Relaxed structures from a DFT study of an O vacancy near the interface of Si4O5N2 on Si(001)

They can include metastable forms and reference structures, such as a clean host or a free molecule. Learned potentials proposed many of the starting structures, and made any amorphous part.

A reaction's end (H8N22O53Si154), relaxed in r2SCAN:
237
Lattice="11.5491 0 0 0 11.5491 0 -0.5436 -0.5228 28.8671" pbc="T T T"
O 10.92 7.279 0.14
O 3.309 11.327 0.323
O 0.405 11.356 0.303
Si 9.307 3.83 0.541
Si 10.31 11.412 0.504
O 5.151 6.026 0.593
Si 4.952 11.251 0.621
Si 2.197 3.564 0.669
Si 4.578 7.538 0.653
Si 5.186 3.28 0.824
Si 9.482 7.444 0.99
Si 2.279 7.595 1.017
Si 1.854 11.358 1.125
Si 9.57 1.789 1.808
O 5.559 8.074 1.84
Si 5.477 5.234 2.034
Si 1.805 5.535 2.033
Si 9.565 9.574 1.96
Si 5.489 1.457 2.136
Si 1.847 1.831 2.245
Si 9.4 5.508 2.207
Si 5.543 9.667 2.285
Si 1.828 9.431 2.384
Si 7.59 1.727 3.263
Si 11.358 1.865 3.416
Si 7.408 5.603 3.403
Si 11.411 5.566 3.431
Si 7.627 9.657 3.389
Si 3.663 5.569 3.513
Si 11.347 9.463 3.52
Si 3.707 1.729 3.641
Si 3.7 9.577 3.744
Si 7.505 3.658 4.736
Si 7.509 7.612 4.7
Si 7.591 -0.059 4.821
Si 11.361 7.507 4.817
Si 11.367 11.458 4.792
Si 3.708 3.695 4.924
Si 11.384 3.711 4.865
Si 3.708 7.524 4.88
Si 3.651 -0.092 5.065
Si 9.412 7.547 6.141
Si 5.67 -0.106 6.235
Si 9.481 -0.09 6.203
Si 1.752 3.696 6.243
Si 5.654 3.686 6.225
Si 9.42 3.713 6.171
Si 1.742 7.548 6.191
Si 5.652 7.57 6.188
Si 1.673 -0.099 6.263
Si 9.424 5.646 7.547
Si 1.713 9.489 7.543
Si 9.448 9.494 7.52
Si 1.729 1.798 7.625
Si 5.639 1.786 7.613
Si 9.458 1.81 7.586
Si 1.751 5.644 7.583
Si 5.656 5.644 7.559
Si 5.628 9.496 7.562
Si 3.686 1.778 8.936
Si 3.704 5.656 8.922
Si 11.36 5.655 8.932
Si 3.654 9.515 8.878
Si 7.546 9.512 8.927
Si 11.362 9.505 8.914
Si 7.547 1.788 8.975
Si 11.369 1.803 8.974
Si 7.54 5.656 8.959
Si -0.17 -0.14 10.325
Si 3.661 -0.148 10.293
Si 7.532 -0.139 10.346
Si -0.17 3.726 10.307
Si 3.689 3.708 10.275
Si 7.532 3.723 10.304
Si -0.169 7.608 10.284
Si 3.665 7.618 10.264
Si 7.539 7.605 10.297
Si 5.599 3.726 11.649
Si 9.452 3.7 11.648
Si 9.472 7.634 11.648
Si 5.586 7.684 11.622
Si 1.767 -0.145 11.701
Si 5.561 -0.138 11.679
Si 9.47 -0.13 11.709
Si 1.774 3.697 11.651
Si 1.753 7.587 11.668
Si 5.535 5.735 12.882
Si 9.509 5.667 12.898
Si 5.556 1.791 13.021
Si 1.763 5.624 12.989
Si 1.744 1.791 13.065
Si 9.445 1.804 13.062
Si 1.805 9.487 13.097
Si 5.611 9.541 13.128
Si 9.466 9.512 13.104
Si 7.522 5.808 14.068
Si -0.177 5.515 14.324
Si 7.476 1.749 14.378
Si -0.187 1.772 14.446
Si 3.667 1.862 14.443
Si 3.686 5.73 14.351
Si -0.135 9.443 14.441
Si 7.556 9.644 14.522
Si 3.707 9.477 14.552
Si 7.316 3.876 15.288
Si 7.518 7.58 15.617
Si -0.058 7.414 15.67
Si -0.205 -0.171 15.799
Si 3.733 -0.063 15.803
Si 3.603 3.856 15.771
Si -0.256 3.666 15.868
Si 3.689 7.511 15.949
Si 7.612 0.007 16.05
Si 9.052 3.862 16.748
Si 5.622 4.464 16.815
Si 9.476 7.098 16.792
Si 1.742 0.234 16.989
H 1.752 1.728 17.045
Si 5.758 6.821 16.966
Si 1.711 4.431 17.125
Si 1.711 6.981 17.223
Si 5.575 -0.027 17.297
H -0.007 9.155 17.306
N 9.235 5.44 17.399
Si 9.645 -0.05 17.487
O 8.296 2.765 17.789
H 0.194 9.641 17.83
O 5.376 10.109 18.173
N 5.641 1.34 18.435
O 6.037 3.956 18.359
N 9.78 7.607 18.447
O 6.246 6.973 18.53
O 9.392 10.216 18.465
O 10.212 1.087 18.556
Si 6.892 2.597 18.617
O 1.994 3.684 18.565
Si 9.653 5.97 18.946
Si 1.843 -0.101 19.305
O 11.055 5.323 19.443
Si 1.8 8.23 19.434
O 3.409 8.615 19.402
Si 9.361 8.915 19.437
Si 4.416 9.896 19.491
N 3.553 -0.146 19.591
Si 4.53 1.282 19.795
N 1.044 1.436 19.933
Si 7.103 7.033 19.905
N 1.18 9.89 19.915
Si 10.869 1.269 20.047
Si 1.913 2.987 20.031
N 7.782 8.627 20.033
O 7.394 2.297 20.119
N 8.44 5.885 20.122
O 1.312 7.013 20.496
N 3.473 2.482 20.578
O 7.531 -0.337 20.8
Si 0.404 5.627 20.768
O 10.371 8.979 20.757
O 5.376 9.645 20.77
O 10.648 -0.079 20.901
O 10.148 2.436 20.918
O 1.288 4.233 20.97
H 6.112 6.804 20.956
Si 6.978 9.712 21.063
Si -0.05 10.111 21.122
Si 7.037 1.153 21.237
N 5.356 1.115 21.348
Si 8.992 5.617 21.723
N 10.735 5.847 22.003
H 2.896 0.478 22.09
Si 3.869 1.573 22.077
O 8.613 4.125 22.214
Si 9.241 2.64 22.27
O 7.989 1.613 22.461
O 8.087 6.675 22.554
O 7.269 9.251 22.602
O 0.649 10.296 22.592
Si 7.212 7.794 23.315
O 5.629 7.391 23.37
O 3.936 2.025 23.644
O 10.155 2.453 23.578
H 1.247 4.719 23.712
Si 10.95 6.149 23.693
O 10.783 7.736 24.037
Si 1.031 10.846 24.103
H 7.061 4.366 24.335
N 0.851 5.452 24.287
O 3.224 8.075 24.332
O 2.523 -0.095 24.372
O 9.639 5.525 24.444
O 0.039 0.504 24.509
Si 4.701 7.497 24.691
Si 3.582 1.02 24.917
Si 10.516 1.635 24.919
N 7.826 7.738 24.914
N 0.875 9.46 25.095
N 7.1 4.942 25.164
Si 8.377 6.074 25.308
Si 10.901 8.736 25.317
O 4.925 0.265 25.416
O 4.59 6.018 25.387
O 9.786 9.895 25.428
Si 2.19 8.482 25.536
O 9.245 0.905 25.612
N 5.373 8.617 25.816
Si 1.34 5.528 25.945
O -0.454 2.721 25.959
Si 7.056 8.826 26.029
N 7.278 10.549 26.022
O 3.032 1.928 26.139
Si 5.728 5.135 26.17
O 1.807 7.053 26.207
Si 8.91 11.001 26.245
O 2.465 4.444 26.373
Si 5.938 -0.083 26.653
O 10.886 7.884 26.687
O 2.947 9.362 26.651
N 5.091 3.662 26.792
N 8.864 6.144 26.933
Si 3.397 3.274 27.009
N -0.007 5.225 26.984
Si 4.447 9.1 27.167
O 6.497 1.296 27.303
Si -0.391 3.58 27.323
O 6.292 6.025 27.418
Si 10.457 6.488 27.404
O 7.453 8.374 27.545
O 9.232 10.991 27.838
Si 6.07 2.746 27.931
Si 7.626 6.789 27.942
N 5.095 10.538 27.874
O 0.699 2.83 28.238
O 9.843 3.535 28.228
O 4.38 7.89 28.22
O 7.405 3.454 28.506
H 1.21 7.311 28.53
N 3.181 2.988 28.727

A reaction's end (H8N22O53Si154), relaxed in r2SCAN:
237
Lattice="11.5491 0 0 0 11.5491 0 -0.5436 -0.5228 28.8671" pbc="T T T"
O 10.92 7.279 0.141
O 3.308 11.326 0.323
O 0.405 11.356 0.303
Si 9.307 3.83 0.544
Si 10.309 11.412 0.503
O 5.15 6.026 0.593
Si 4.951 11.251 0.621
Si 2.198 3.563 0.667
Si 4.577 7.538 0.654
Si 5.188 3.28 0.824
Si 9.481 7.443 0.99
Si 2.278 7.595 1.017
Si 1.853 11.357 1.124
Si 9.569 1.788 1.808
O 5.558 8.075 1.841
Si 5.476 5.234 2.035
Si 1.804 5.534 2.031
Si 9.564 9.574 1.96
Si 5.489 1.456 2.136
Si 1.847 1.831 2.243
Si 9.397 5.509 2.21
Si 5.542 9.667 2.286
Si 1.827 9.43 2.384
Si 7.589 1.727 3.263
Si 11.358 1.865 3.415
Si 7.405 5.604 3.405
Si 11.41 5.566 3.43
Si 7.625 9.657 3.389
Si 3.661 5.569 3.512
Si 11.346 9.463 3.519
Si 3.706 1.73 3.64
Si 3.699 9.578 3.744
Si 7.503 3.658 4.737
Si 7.507 7.613 4.701
Si 7.59 -0.059 4.821
Si 11.36 7.507 4.817
Si 11.366 11.458 4.791
Si 3.707 3.695 4.923
Si 11.382 3.711 4.864
Si 3.707 7.524 4.879
Si 3.65 -0.092 5.064
Si 9.411 7.547 6.141
Si 5.668 -0.106 6.235
Si 9.48 -0.09 6.203
Si 1.751 3.696 6.243
Si 5.653 3.686 6.224
Si 9.419 3.714 6.171
Si 1.741 7.548 6.191
Si 5.651 7.57 6.188
Si 1.672 -0.099 6.263
Si 9.423 5.646 7.547
Si 1.712 9.489 7.543
Si 9.447 9.494 7.52
Si 1.728 1.799 7.625
Si 5.637 1.786 7.612
Si 9.457 1.811 7.586
Si 1.749 5.645 7.583
Si 5.655 5.644 7.559
Si 5.627 9.496 7.562
Si 3.684 1.778 8.936
Si 3.702 5.656 8.921
Si 11.359 5.655 8.932
Si 3.653 9.515 8.878
Si 7.545 9.512 8.927
Si 11.361 9.505 8.914
Si 7.546 1.788 8.975
Si 11.368 1.804 8.974
Si 7.538 5.656 8.959
Si -0.171 -0.14 10.324
Si 3.66 -0.147 10.293
Si 7.53 -0.139 10.346
Si -0.171 3.727 10.307
Si 3.688 3.708 10.274
Si 7.531 3.723 10.304
Si -0.17 7.608 10.284
Si 3.664 7.618 10.264
Si 7.538 7.605 10.297
Si 5.598 3.727 11.649
Si 9.451 3.7 11.648
Si 9.47 7.633 11.647
Si 5.585 7.684 11.622
Si 1.766 -0.145 11.701
Si 5.559 -0.138 11.679
Si 9.469 -0.131 11.709
Si 1.773 3.698 11.651
Si 1.752 7.587 11.667
Si 5.534 5.735 12.882
Si 9.509 5.666 12.899
Si 5.556 1.791 13.022
Si 1.762 5.624 12.989
Si 1.743 1.791 13.065
Si 9.444 1.804 13.062
Si 1.803 9.487 13.096
Si 5.609 9.542 13.128
Si 9.465 9.511 13.102
Si 7.521 5.808 14.068
Si -0.177 5.517 14.325
Si 7.476 1.75 14.378
Si -0.186 1.773 14.447
Si 3.667 1.863 14.444
Si 3.685 5.73 14.351
Si -0.136 9.44 14.44
Si 7.555 9.645 14.521
Si 3.705 9.478 14.552
Si 7.316 3.877 15.289
Si 7.516 7.581 15.617
Si -0.058 7.416 15.67
Si -0.208 -0.174 15.796
Si 3.733 -0.062 15.803
Si 3.603 3.857 15.771
Si -0.256 3.667 15.869
Si 7.612 0.008 16.049
Si 3.687 7.511 15.95
Si 9.052 3.864 16.749
Si 5.621 4.465 16.816
Si 9.475 7.1 16.788
Si 1.742 0.23 16.99
H 1.74 1.725 17.048
Si 5.757 6.822 16.966
Si 1.711 4.431 17.125
Si 1.71 6.981 17.224
Si 5.576 -0.027 17.296
N 9.236 5.443 17.4
Si 9.644 -0.051 17.488
H 0.246 9.701 17.543
H -0.09 9.039 17.578
O 8.296 2.767 17.79
O 5.379 10.109 18.173
N 5.642 1.341 18.434
O 6.037 3.956 18.36
N 9.785 7.613 18.445
O 6.247 6.973 18.53
O 9.386 10.217 18.466
O 10.213 1.087 18.555
Si 6.893 2.597 18.618
O 1.994 3.681 18.564
Si 9.657 5.974 18.945
Si 1.842 -0.106 19.308
O 11.059 5.327 19.442
Si 1.8 8.234 19.438
O 3.411 8.615 19.397
Si 9.359 8.917 19.439
Si 4.417 9.896 19.49
N 3.554 -0.146 19.589
Si 4.53 1.282 19.794
N 1.044 1.434 19.933
Si 7.104 7.032 19.905
N 1.186 9.888 19.926
Si 10.87 1.267 20.046
Si 1.913 2.985 20.03
N 7.78 8.626 20.034
O 7.394 2.296 20.119
N 8.445 5.889 20.121
O 1.315 7.014 20.499
N 3.473 2.48 20.578
O 7.531 -0.338 20.801
Si 0.407 5.628 20.769
O 10.37 8.98 20.758
O 5.376 9.644 20.77
O 10.647 -0.08 20.899
O 10.148 2.436 20.916
O 1.289 4.232 20.969
H 6.113 6.8 20.955
Si 6.976 9.712 21.063
Si -0.049 10.111 21.123
Si 7.037 1.152 21.237
N 5.357 1.114 21.347
Si 8.995 5.618 21.722
N 10.737 5.847 22.003
H 2.897 0.476 22.089
Si 3.869 1.571 22.077
O 8.614 4.125 22.211
Si 9.242 2.64 22.268
O 7.989 1.614 22.46
O 8.088 6.674 22.553
O 7.268 9.25 22.603
O 0.642 10.299 22.597
Si 7.212 7.793 23.315
O 5.63 7.39 23.37
O 3.936 2.024 23.643
O 10.155 2.452 23.577
H 1.248 4.717 23.713
Si 10.951 6.148 23.694
O 10.785 7.735 24.039
Si 1.029 10.848 24.106
H 7.061 4.366 24.334
N 0.853 5.451 24.288
O 3.224 8.075 24.332
O 2.522 -0.094 24.372
O 9.639 5.523 24.443
O 0.04 0.506 24.516
Si 4.701 7.496 24.691
Si 3.581 1.02 24.917
Si 10.512 1.636 24.92
N 7.827 7.737 24.913
N 0.875 9.461 25.097
N 7.101 4.942 25.164
Si 8.378 6.074 25.308
Si 10.901 8.736 25.319
O 4.924 0.263 25.416
O 4.59 6.017 25.386
O 9.786 9.895 25.428
Si 2.191 8.482 25.536
O 9.241 0.905 25.61
N 5.373 8.615 25.815
Si 1.342 5.528 25.945
O -0.465 2.724 25.962
Si 7.056 8.825 26.028
N 7.277 10.548 26.022
O 3.032 1.929 26.139
Si 5.728 5.134 26.169
O 1.808 7.054 26.207
Si 8.909 11.001 26.244
O 2.467 4.444 26.374
Si 5.937 -0.085 26.652
O 10.886 7.885 26.689
O 2.948 9.362 26.651
N 5.092 3.661 26.792
N 8.865 6.143 26.933
Si 3.398 3.273 27.009
N -0.005 5.227 26.985
Si 4.447 9.099 27.167
O 6.496 1.294 27.303
Si -0.39 3.582 27.326
O 6.292 6.024 27.417
Si 10.457 6.488 27.405
O 7.453 8.373 27.545
O 9.231 10.992 27.837
Si 6.072 2.745 27.93
Si 7.627 6.787 27.941
N 5.095 10.537 27.874
O 0.705 2.828 28.232
O 9.853 3.542 28.243
O 4.38 7.889 28.22
O 7.411 3.451 28.498
H 1.21 7.312 28.529
N 3.184 2.987 28.728

A reaction's end (H8N22O53Si154), relaxed in r2SCAN:
237
Lattice="11.5491 0 0 0 11.5491 0 -0.5436 -0.5228 28.8671" pbc="T T T"
O 10.901 7.312 0.166
O 0.393 11.346 0.294
O 3.305 11.323 0.325
Si 10.298 11.423 0.49
Si 2.191 3.556 0.632
Si 9.29 3.856 0.591
O 5.153 6.025 0.592
Si 4.948 11.256 0.626
Si 4.573 7.535 0.651
Si 5.2 3.289 0.821
Si 9.456 7.454 1.006
Si 2.273 7.583 1.014
Si 1.844 11.347 1.115
Si 9.561 1.79 1.81
O 5.56 8.072 1.832
Si 5.47 5.236 2.038
Si 1.787 5.517 2.012
Si 9.548 9.585 1.958
Si 5.489 1.461 2.129
Si 1.835 1.827 2.218
Si 9.361 5.526 2.243
Si 5.537 9.662 2.284
Si 1.82 9.419 2.375
Si 7.586 1.715 3.263
Si 11.356 1.852 3.406
Si 7.379 5.603 3.431
Si 11.4 5.551 3.421
Si 7.616 9.649 3.391
Si 3.644 5.55 3.501
Si 11.34 9.447 3.506
Si 3.697 1.72 3.62
Si 3.691 9.559 3.736
Si 7.501 3.64 4.737
Si 7.499 7.607 4.71
Si 7.588 -0.072 4.82
Si 11.361 7.489 4.804
Si 11.372 11.438 4.775
Si 3.705 3.676 4.913
Si 11.383 3.694 4.855
Si 3.702 7.503 4.868
Si 3.649 11.443 5.045
Si 9.416 7.516 6.13
Si 1.752 3.67 6.234
Si 5.65 3.656 6.22
Si 9.423 3.686 6.162
Si 1.741 7.52 6.181
Si 5.642 7.544 6.185
Si 1.676 11.422 6.248
Si 5.664 11.417 6.222
Si 9.49 11.427 6.186
Si 9.432 5.615 7.538
Si 1.722 9.46 7.528
Si 5.627 9.468 7.55
Si 9.463 9.46 7.5
Si 1.736 1.765 7.61
Si 5.641 1.752 7.603
Si 9.472 1.773 7.566
Si 1.756 5.615 7.574
Si 5.66 5.613 7.553
Si 3.69 1.734 8.924
Si 7.564 1.731 8.945
Si 3.709 5.616 8.915
Si 7.55 5.611 8.948
Si 11.368 5.616 8.924
Si 3.659 9.477 8.868
Si 7.558 9.463 8.895
Si 11.374 9.463 8.898
Si -0.17 1.759 8.958
Si -0.156 -0.187 10.307
Si -0.155 3.678 10.29
Si 3.7 3.66 10.26
Si 7.558 3.658 10.271
Si -0.152 7.569 10.274
Si 3.677 7.579 10.255
Si 7.557 7.565 10.278
Si 7.556 11.349 10.313
Si 3.675 11.358 10.284
Si 5.595 -0.205 11.644
Si 1.784 3.641 11.637
Si 5.63 3.645 11.607
Si 9.469 3.631 11.627
Si 5.607 7.638 11.602
Si 9.488 7.589 11.634
Si 1.778 -0.201 11.687
Si 9.484 -0.199 11.687
Si 1.768 7.536 11.662
Si 5.591 5.656 12.811
Si 9.532 5.605 12.859
Si 1.76 1.729 13.048
Si 5.601 1.71 12.987
Si 9.46 1.726 13.038
Si 1.786 5.564 12.975
Si 1.819 9.436 13.091
Si 5.634 9.495 13.116
Si 9.489 9.458 13.107
Si 7.554 5.763 14.032
Si -0.171 5.45 14.295
Si 3.764 5.605 14.268
Si -0.178 1.664 14.422
Si 3.712 1.731 14.389
Si 7.504 1.707 14.369
Si -0.108 9.373 14.457
Si 3.726 9.422 14.535
Si 7.575 9.615 14.52
Si 7.368 3.843 15.27
Si 7.564 7.536 15.585
Si 3.702 3.704 15.68
Si -0.039 7.34 15.667
Si -0.174 -0.255 15.829
Si 3.722 -0.135 15.828
Si -0.259 3.561 15.803
Si 3.792 7.399 15.825
Si 7.627 -0.014 16.058
Si 9.09 3.86 16.751
Si 5.661 4.42 16.783
Si 9.508 7.091 16.802
Si 1.771 4.168 16.936
Si 1.85 6.553 16.862
Si 5.813 6.77 16.933
H 1.742 1.649 17.043
Si 1.741 0.15 17.075
Si 5.575 -0.021 17.303
N 9.277 5.432 17.419
Si 9.68 -0.025 17.486
O 8.326 2.759 17.778
O 5.329 10.135 18.196
O 6.072 3.959 18.341
H 1.972 6.745 18.319
N 5.657 1.363 18.424
H 0.86 8.522 18.433
O 10.255 1.138 18.533
O 2.025 3.695 18.499
O 6.273 6.963 18.501
N 9.744 7.643 18.454
O 9.442 10.254 18.472
Si 6.923 2.599 18.602
Si 9.664 6.005 18.962
Si 1.819 0.055 19.444
O 3.227 8.791 19.396
Si 9.351 8.965 19.448
O 11.098 5.441 19.452
Si 4.345 9.979 19.502
N 3.547 -0.028 19.607
Si 1.611 8.596 19.684
Si 4.543 1.373 19.791
Si 7.109 7.053 19.891
Si 10.841 1.415 20.043
N 1.02 1.59 19.982
Si 1.937 3.117 20.014
N 7.761 8.662 20.026
O 7.423 2.308 20.104
N 8.451 5.91 20.138
N 1.179 10.199 20.274
N 3.488 2.583 20.572
O 1.246 7.224 20.586
O 7.485 -0.317 20.803
Si 0.421 5.775 20.782
O 10.34 9.134 20.78
O 5.319 9.662 20.762
O 10.125 2.616 20.874
O 1.365 4.409 20.923
H 6.106 6.826 20.931
O 10.512 0.128 20.962
Si 6.925 9.733 21.054
Si 7.04 1.188 21.236
N 5.361 1.203 21.349
Si -0.197 10.339 21.275
Si 8.997 5.66 21.746
N 10.739 5.905 22.022
H 2.881 0.581 22.082
Si 3.872 1.661 22.073
Si 9.248 2.699 22.266
O 8.607 4.18 22.277
O 8.01 1.652 22.443
O 8.081 6.725 22.554
O 7.222 9.279 22.596
O 0.348 10.491 22.799
Si 7.192 7.827 23.319
O 5.613 7.409 23.377
O 10.193 2.431 23.545
O 3.947 2.077 23.651
H 1.266 4.768 23.733
Si 10.958 6.194 23.715
O 10.809 7.778 24.073
Si 0.963 10.959 24.247
H 7.062 4.412 24.326
N 0.853 5.486 24.314
O 3.209 8.111 24.346
O 2.492 -0.029 24.365
O 9.641 5.571 24.452
Si 4.684 7.52 24.698
O 0.076 0.636 24.803
Si 3.571 1.067 24.914
N 7.821 7.773 24.915
Si 10.447 1.717 24.973
N 7.1 4.978 25.163
N 0.868 9.522 25.164
Si 8.376 6.112 25.314
Si 10.895 8.787 25.347
O 4.895 0.284 25.422
O 4.579 6.038 25.389
O 9.776 9.948 25.418
O 9.157 0.95 25.584
Si 2.185 8.533 25.557
N 5.365 8.629 25.823
O 10.87 2.876 26.001
Si 1.343 5.577 25.971
Si 7.046 8.846 26.035
N 7.256 10.567 26.021
O 3.021 1.978 26.131
Si 5.726 5.16 26.167
O 1.797 7.106 26.225
Si 8.88 11.041 26.233
O 2.473 4.497 26.401
Si 5.917 -0.068 26.652
O 10.857 7.949 26.726
O 2.956 9.405 26.666
N 5.096 3.686 26.792
N 8.862 6.175 26.94
Si 3.4 3.309 27.012
N 0.004 5.295 27.02
Si 4.449 9.112 27.179
O 6.478 1.309 27.296
Si -0.413 3.665 27.373
O 6.287 6.046 27.419
Si 10.448 6.542 27.428
O 7.445 8.396 27.552
O 9.223 11.035 27.824
Si 6.084 2.767 27.922
Si 7.618 6.809 27.948
N 5.098 10.548 27.885
O 0.732 2.845 28.16
O 4.367 7.894 28.221
O 7.458 3.442 28.449
O 9.93 3.672 28.418
H 1.207 7.31 28.529
N 3.193 2.993 28.726

A reaction's end (H8N22O53Si154), relaxed in r2SCAN:
237
Lattice="11.5491 0 0 0 11.5491 0 -0.5436 -0.5228 28.8671" pbc="T T T"
O 10.92 7.28 0.135
O 3.309 11.328 0.324
O 0.406 11.358 0.305
Si 9.309 3.829 0.533
Si 10.311 11.412 0.505
O 5.149 6.029 0.592
Si 4.952 11.253 0.621
Si 2.194 3.567 0.672
Si 4.577 7.542 0.652
Si 5.181 3.281 0.824
Si 9.482 7.446 0.987
Si 2.279 7.597 1.019
Si 1.855 11.36 1.127
Si 9.571 1.791 1.807
O 5.562 8.078 1.838
Si 5.477 5.236 2.033
Si 1.807 5.537 2.037
Si 9.567 9.574 1.962
Si 5.489 1.459 2.137
Si 1.849 1.833 2.247
Si 9.405 5.508 2.202
Si 5.544 9.669 2.285
Si 1.829 9.433 2.386
Si 7.591 1.729 3.263
Si 11.359 1.867 3.417
Si 7.411 5.603 3.4
Si 11.412 5.567 3.432
Si 7.628 9.657 3.39
Si 3.666 5.571 3.516
Si 11.349 9.464 3.522
Si 3.709 1.731 3.643
Si 3.702 9.579 3.746
Si 7.506 3.66 4.737
Si 7.511 7.611 4.699
Si 7.592 -0.057 4.821
Si 11.363 7.508 4.819
Si 11.369 11.459 4.793
Si 3.71 3.697 4.927
Si 11.384 3.713 4.867
Si 3.71 7.526 4.882
Si 3.653 -0.091 5.067
Si 9.414 7.548 6.142
Si 5.671 -0.105 6.237
Si 9.482 -0.089 6.205
Si 1.753 3.698 6.246
Si 5.657 3.689 6.228
Si 9.421 3.715 6.174
Si 1.744 7.549 6.193
Si 5.655 7.571 6.189
Si 1.675 -0.097 6.266
Si 9.425 5.649 7.55
Si 1.715 9.49 7.545
Si 9.45 9.495 7.521
Si 1.731 1.8 7.628
Si 5.641 1.787 7.616
Si 9.459 1.811 7.588
Si 1.752 5.647 7.587
Si 5.658 5.647 7.564
Si 5.63 9.497 7.564
Si 3.687 1.779 8.94
Si 3.705 5.658 8.927
Si 11.361 5.657 8.935
Si 3.656 9.516 8.88
Si 7.548 9.513 8.93
Si 11.363 9.506 8.916
Si 7.55 1.788 8.979
Si 11.371 1.803 8.977
Si 7.543 5.661 8.963
Si -0.168 -0.141 10.328
Si 3.662 -0.148 10.298
Si -0.17 3.728 10.308
Si 3.692 3.709 10.279
Si 7.537 3.726 10.305
Si -0.168 7.611 10.289
Si 3.665 7.621 10.27
Si 7.541 7.61 10.305
Si 7.535 -0.141 10.351
Si 5.606 3.729 11.649
Si 5.586 7.689 11.629
Si 1.767 -0.146 11.708
Si 5.562 -0.138 11.683
Si 9.473 -0.134 11.715
Si 1.773 3.7 11.652
Si 9.455 3.701 11.652
Si 1.752 7.59 11.674
Si 9.475 7.636 11.656
Si 5.541 5.736 12.885
Si 9.513 5.667 12.904
Si 5.567 1.794 13.019
Si 1.761 5.625 12.991
Si 1.743 1.794 13.065
Si 9.445 1.802 13.064
Si 1.805 9.488 13.109
Si 5.611 9.545 13.139
Si 9.472 9.512 13.119
Si 7.526 5.806 14.074
Si -0.175 5.522 14.333
Si 3.687 5.725 14.346
Si 7.481 1.74 14.386
Si -0.19 1.776 14.448
Si 3.676 1.877 14.43
Si -0.129 9.443 14.465
Si 7.558 9.64 14.531
Si 3.706 9.483 14.567
Si 7.313 3.87 15.288
Si 7.523 7.576 15.627
Si -0.056 7.416 15.69
Si -0.191 -0.162 15.81
Si 3.729 -0.029 15.797
Si 3.596 3.858 15.769
Si -0.262 3.665 15.869
Si 3.69 7.491 15.95
Si 7.619 -0.004 16.063
Si 9.045 3.855 16.751
Si 5.617 4.457 16.813
Si 9.484 7.092 16.8
H 2.176 9.484 16.928
Si 1.744 0.349 16.983
H 1.717 1.841 17.002
Si 5.76 6.813 16.966
Si 1.7 4.416 17.131
Si 1.705 6.933 17.234
H 1.462 9.483 17.155
Si 5.569 -0.028 17.293
N 9.233 5.432 17.403
Si 9.671 -0.059 17.49
O 8.287 2.759 17.793
O 5.348 10.101 18.154
N 5.637 1.331 18.441
O 6.027 3.948 18.357
O 9.488 10.182 18.445
O 6.241 6.966 18.532
N 9.815 7.589 18.454
O 10.205 1.087 18.564
Si 6.884 2.592 18.621
O 1.999 3.686 18.577
Si 9.659 5.954 18.949
Si 1.831 -0.084 19.279
O 11.055 5.294 19.449
Si 1.779 8.22 19.418
O 3.39 8.607 19.401
Si 9.394 8.9 19.435
Si 4.401 9.887 19.484
N 3.539 -0.156 19.593
Si 4.523 1.269 19.799
N 1.146 9.892 19.848
N 1.036 1.443 19.941
Si 7.112 7.038 19.898
Si 1.912 2.987 20.04
N 7.798 8.633 20.006
Si 10.863 1.269 20.055
O 7.381 2.302 20.126
N 8.441 5.884 20.121
O 1.295 7.013 20.495
N 3.472 2.474 20.582
O 5.383 9.634 20.746
O 7.532 -0.335 20.782
Si 0.4 5.62 20.772
O 10.378 8.969 20.773
O 10.644 -0.082 20.905
O 10.137 2.435 20.923
O 1.293 4.233 20.983
H 6.125 6.829 20.957
Si 6.985 9.71 21.039
Si -0.043 10.11 21.102
Si 7.03 1.148 21.236
N 5.351 1.098 21.351
Si 8.987 5.613 21.724
N 10.729 5.84 22.003
H 2.891 0.475 22.095
Si 3.867 1.566 22.081
O 8.601 4.122 22.216
Si 9.23 2.638 22.274
O 7.981 1.606 22.462
O 8.084 6.672 22.554
O 7.272 9.247 22.58
O 0.682 10.292 22.563
Si 7.21 7.798 23.307
O 5.627 7.397 23.366
O 3.936 2.025 23.645
O 10.144 2.456 23.583
H 1.248 4.724 23.706
Si 10.945 6.148 23.692
O 10.777 7.736 24.031
Si 1.036 10.842 24.083
H 7.055 4.371 24.332
N 0.849 5.453 24.284
O 3.223 8.076 24.327
O 2.523 -0.095 24.372
O 9.635 5.524 24.444
O 0.034 0.496 24.479
Si 4.7 7.501 24.688
Si 3.581 1.02 24.918
Si 10.521 1.63 24.913
N 7.823 7.744 24.908
N 0.874 9.459 25.079
N 7.096 4.946 25.163
Si 8.373 6.079 25.304
Si 10.9 8.736 25.311
O 4.924 0.266 25.417
O 4.588 6.022 25.384
O 9.785 9.894 25.427
Si 2.187 8.482 25.53
O 9.255 0.904 25.618
N 5.37 8.62 25.813
Si 1.338 5.528 25.942
O -0.434 2.71 25.953
Si 7.053 8.83 26.025
N 7.278 10.553 26.021
O 3.03 1.929 26.14
Si 5.725 5.138 26.169
O 1.806 7.054 26.203
Si 8.911 11.001 26.246
O 2.462 4.444 26.372
O 2.943 9.363 26.646
Si 5.938 -0.081 26.653
O 10.889 7.883 26.681
N 5.088 3.665 26.793
N 8.86 6.149 26.929
Si 3.394 3.275 27.009
N -0.011 5.223 26.979
Si 4.443 9.103 27.164
O 6.496 1.299 27.304
Si -0.392 3.576 27.316
O 6.289 6.028 27.417
Si 10.455 6.489 27.398
O 7.45 8.377 27.542
O 9.231 10.986 27.84
Si 6.066 2.748 27.932
Si 7.624 6.792 27.939
N 5.092 10.54 27.873
O 0.69 2.834 28.247
O 9.829 3.521 28.202
O 4.376 7.893 28.218
O 7.396 3.459 28.514
H 1.209 7.31 28.531
N 3.176 2.99 28.727
